Relaxed structures from a DFT study of the reaction C11H19O2* + H* → Hthd at a full inhibitor layer of 2,2,6,6-tetramethyl-3,5-heptanedione (enol) (bound by Hthd + OH* → C11H19O2* + H2O; 1.8 per nm²) on amorphous Al2O3 with 7.2 OH per nm²

They can include metastable forms and reference structures, such as a clean host or a free molecule. Learned potentials proposed many of the starting structures, and made any amorphous part.

A slab (Al36C22H50O63), relaxed in r2SCAN+rVV10 with the first 52 atoms held:
171
Lattice="10.3634 0 0 -0.0736 10.699 0 0 0 32.5" pbc="T T F"
H 0.559 4.656 6
H 9.607 0.713 6.199
H 5.632 10.403 6.731
O 0.467 5.129 6.829
O 9.748 10.666 6.761
H 9.216 6.821 7.071
O 5.081 10.394 7.52
H 5.85 3.325 7.611
H 1.074 0.032 7.696
O 8.667 6.339 7.703
O 9.895 2.857 7.856
O 7.309 9.059 7.923
O 7.394 1.112 8.008
O 5.21 2.731 8.013
O 2.407 3.369 8.13
Al 9.449 4.684 8.081
Al 1.776 5.05 8.104
O 2.843 6.349 8.106
Al 8.641 10.293 8.097
O 1.708 0.529 8.281
Al 1.059 2.227 8.485
Al 5.694 1.061 8.626
O 7.882 4.029 8.639
O 9.609 8.793 8.656
Al 8.473 2.212 8.85
Al 5.698 9.097 8.78
Al 8.071 7.672 8.858
O 3.776 9.044 9.201
Al 3.864 3.176 9.336
O 0.419 4.942 9.326
O 9.387 0.712 9.424
Al 3.141 7.388 9.432
O 4.031 1.361 9.509
O 6.329 7.542 9.528
Al 2.936 10.63 9.5
O 5.972 10.427 9.972
Al 6.879 4.149 10.114
O 0.801 2.328 10.245
O 5.134 4.168 10.174
Al 10.305 8.272 10.16
O 1.593 7.613 10.329
O 9.011 7.104 10.36
O 7.605 2.534 10.503
O 2.728 4.054 10.619
Al 0.226 0.58 10.739
O 4.096 6.629 10.674
Al 0.954 4.024 10.781
O 1.936 10.629 10.955
O 7.274 5.504 11.122
Al 5.875 6.843 11.183
O 9.971 9.604 11.252
Al 4.009 4.947 11.604
Al 5.896 10.114 11.635
Al 8.886 5.929 11.697
O 10.063 4.579 11.934
Al 8.01 1.825 12.09
Al 2.001 7.281 12.09
O 9.721 1.298 12.222
O 6.393 8.44 12.164
O 4.394 10.506 12.492
O 6.877 0.559 12.58
O 2.496 5.666 12.583
O 5.235 5.968 12.62
O 4.538 3.559 12.745
O 0.298 7.456 12.706
Al 2.552 10.409 12.704
Al 10.105 9.148 12.898
O 2.739 8.547 13.081
O 7.621 3.136 13.163
O 2.355 1.413 13.347
O 8.654 5.94 13.512
O 0.863 10.255 13.564
Al 0.366 1.236 13.744
Al 3.512 2.603 13.818
Al 6.018 3.333 13.777
Al 9.731 4.375 13.806
Al 7.082 8.493 13.834
Al 5.35 0.245 14.005
O 8.826 8.674 13.974
O 0.429 2.979 14.097
Al 2.304 5.381 14.329
Al 5.151 6.129 14.322
O 5.072 1.907 14.496
H 1.285 3.267 14.544
Al 10.023 7.07 14.498
O 0.588 5.536 14.569
O 6.57 9.948 14.739
O 2.744 3.793 14.816
O 6.53 7.125 14.752
O 6.072 4.708 14.925
O 3.529 6.615 14.897
Al 2.853 8.346 14.946
O 3.804 10.01 14.916
O 9.392 1.044 15.021
Al 7.681 5.622 15.071
O 8.708 4.125 15.322
O 1.054 8.067 15.26
Al 8.034 10.623 15.56
H 3.709 10.339 15.819
O 8.865 6.759 15.94
Al 8.925 2.566 16.136
O 7.409 1.468 16.229
H 0.869 8.394 16.184
H 2.476 1.739 16.299
H 8.523 7.617 16.284
H 5.498 7.491 16.677
O 8.369 9.414 16.746
O 3.148 8.518 16.804
H 6.726 1.625 16.882
O 0.232 2.456 16.911
H 2.642 4.101 17.15
H 9.258 9.37 17.15
C 2.659 1.366 17.305
H 5.378 9.87 17.262
H 2.183 0.387 17.412
H 3.739 1.256 17.443
O 0.465 8.997 17.636
C 5.469 7.181 17.716
O 8.252 3.166 17.814
H 4.975 6.207 17.79
C 0.633 2.576 18.12
H 6.503 7.078 18.056
C 3.302 8.35 18.062
C 2.808 3.725 18.16
C 2.127 2.355 18.347
H 3.887 3.61 18.304
C 5.415 9.604 18.321
H 8.743 7.678 18.628
C 4.751 8.236 18.554
H 6.47 9.559 18.598
H 6.347 4.337 18.813
C 0.913 8.645 18.756
H 2.438 4.452 18.886
H 4.919 10.38 18.911
C 8.788 3.183 18.967
C 2.268 8.333 18.993
H 9.029 10.158 19.08
C 10.146 2.924 19.172
H 6.479 1.883 19.363
H 9.801 6.488 19.398
C 9.282 7.439 19.545
H 7.395 5.498 19.625
C 2.443 1.82 19.746
C 6.86 4.556 19.748
H 3.52 1.651 19.822
H 1.943 0.867 19.934
C 10.265 8.561 19.914
C 4.884 7.874 20.033
H 2.548 8.13 20.01
C 9.5 9.886 20.024
C 7.819 3.424 20.123
H 0.183 2.976 20.17
H 10.233 0.004 20.329
C 7.017 2.119 20.284
H 4.408 6.917 20.258
H 5.945 7.783 20.275
H 8.558 7.315 20.356
H 7.669 1.277 20.525
H 2.17 2.524 20.534
H 6.114 4.687 20.535
H 4.46 8.639 20.687
H 8.716 9.787 20.781
H 6.285 2.234 21.087
H 9.159 4.636 21.338
H 1.027 7.267 21.267
C 0.528 8.238 21.27
C 8.522 3.755 21.438
H 1.25 8.998 21.578
H 9.133 2.923 21.796
H 10.105 8.203 22.028
H 7.774 3.966 22.205

A slab (Al36C11H30O61), relaxed in r2SCAN+rVV10 with the first 52 atoms held:
138
Lattice="10.3634 0 0 -0.0736 10.699 0 0 0 32.5" pbc="T T F"
H 0.559 4.656 6
H 9.607 0.713 6.199
H 5.632 10.403 6.731
O 0.467 5.129 6.829
O 9.748 10.666 6.761
H 9.216 6.821 7.071
O 5.081 10.394 7.52
H 5.85 3.325 7.611
H 1.074 0.032 7.696
O 8.667 6.339 7.703
O 9.895 2.857 7.856
O 7.309 9.059 7.923
O 7.394 1.112 8.008
O 5.21 2.731 8.013
O 2.407 3.369 8.13
Al 9.449 4.684 8.081
Al 1.776 5.05 8.104
O 2.843 6.349 8.106
Al 8.641 10.293 8.097
O 1.708 0.529 8.281
Al 1.059 2.227 8.485
Al 5.694 1.061 8.626
O 7.882 4.029 8.639
O 9.609 8.793 8.656
Al 8.473 2.212 8.85
Al 5.698 9.097 8.78
Al 8.071 7.672 8.858
O 3.776 9.044 9.201
Al 3.864 3.176 9.336
O 0.419 4.942 9.326
O 9.387 0.712 9.424
Al 3.141 7.388 9.432
O 4.031 1.361 9.509
O 6.329 7.542 9.528
Al 2.936 10.63 9.5
O 5.972 10.427 9.972
Al 6.879 4.149 10.114
O 0.801 2.328 10.245
O 5.134 4.168 10.174
Al 10.305 8.272 10.16
O 1.593 7.613 10.329
O 9.011 7.104 10.36
O 7.605 2.534 10.503
O 2.728 4.054 10.619
Al 0.226 0.58 10.739
O 4.096 6.629 10.674
Al 0.954 4.024 10.781
O 1.936 10.629 10.955
O 7.274 5.504 11.122
Al 5.875 6.843 11.183
O 9.971 9.604 11.252
Al 4.009 4.947 11.604
Al 8.894 5.947 11.7
Al 5.884 10.085 11.652
Al 8.029 1.717 12.044
O 10.078 4.587 11.952
Al 2.001 7.28 12.099
O 9.764 1.354 12.176
O 6.342 8.397 12.173
O 7.08 0.363 12.471
O 2.494 5.657 12.587
O 5.234 5.935 12.606
O 4.401 10.505 12.571
O 4.499 3.533 12.739
O 0.302 7.458 12.695
Al 2.526 10.38 12.693
Al 10.072 9.144 12.893
O 2.748 8.536 13.104
O 2.287 1.405 13.293
O 7.545 2.804 13.408
O 8.673 5.943 13.497
O 0.853 10.235 13.538
Al 0.377 1.225 13.695
Al 3.426 2.586 13.787
Al 5.887 3.26 13.842
Al 9.864 4.493 13.837
Al 7.066 8.53 13.837
O 8.811 8.606 13.941
O 0.395 2.976 14.138
Al 5.174 0.16 14.191
Al 2.334 5.38 14.341
Al 5.159 6.135 14.302
O 4.927 1.863 14.491
Al 10.008 7.136 14.521
H 1.266 3.251 14.599
O 0.635 5.616 14.607
O 6.524 7.131 14.744
O 9.311 0.97 14.828
O 2.687 3.766 14.808
O 6.495 9.941 14.759
O 6.081 4.696 14.875
O 3.542 6.599 14.888
Al 7.677 5.659 15.042
Al 2.812 8.308 14.993
O 3.687 9.999 15.038
Al 8.327 2.47 15.104
O 8.718 4.17 15.256
O 1.023 8.111 15.278
Al 7.947 0.045 15.696
O 8.85 6.769 15.937
H 3.64 10.227 15.978
O 7.25 1.595 16.107
H 0.842 8.414 16.228
H 8.506 7.621 16.294
O 8.342 9.437 16.715
H 5.361 6.979 16.814
O 3.139 8.399 16.825
H 9.223 9.409 17.134
H 5.48 9.403 17.16
O 0.432 8.916 17.618
C 5.332 6.79 17.883
H 4.793 5.859 18.072
C 3.248 8.145 18.082
H 6.361 6.673 18.233
C 5.434 9.269 18.241
H 8.578 7.853 18.621
C 4.679 7.978 18.599
H 6.464 9.215 18.594
C 0.854 8.517 18.734
H 4.959 10.143 18.694
C 2.185 8.104 18.972
H 9.144 10.264 19.092
H 9.483 6.536 19.385
C 9.09 7.544 19.532
C 10.21 8.533 19.895
H 2.43 7.848 19.985
C 9.63 9.95 20.015
C 4.773 7.754 20.108
H 8.361 7.511 20.345
H 0.048 10.672 20.26
H 4.27 6.835 20.417
H 5.826 7.661 20.381
H 4.355 8.59 20.672
H 8.886 9.972 20.815
H 0.833 7.107 21.226
C 0.442 8.126 21.243
H 1.24 8.801 21.557
H 10.022 8.164 22.003
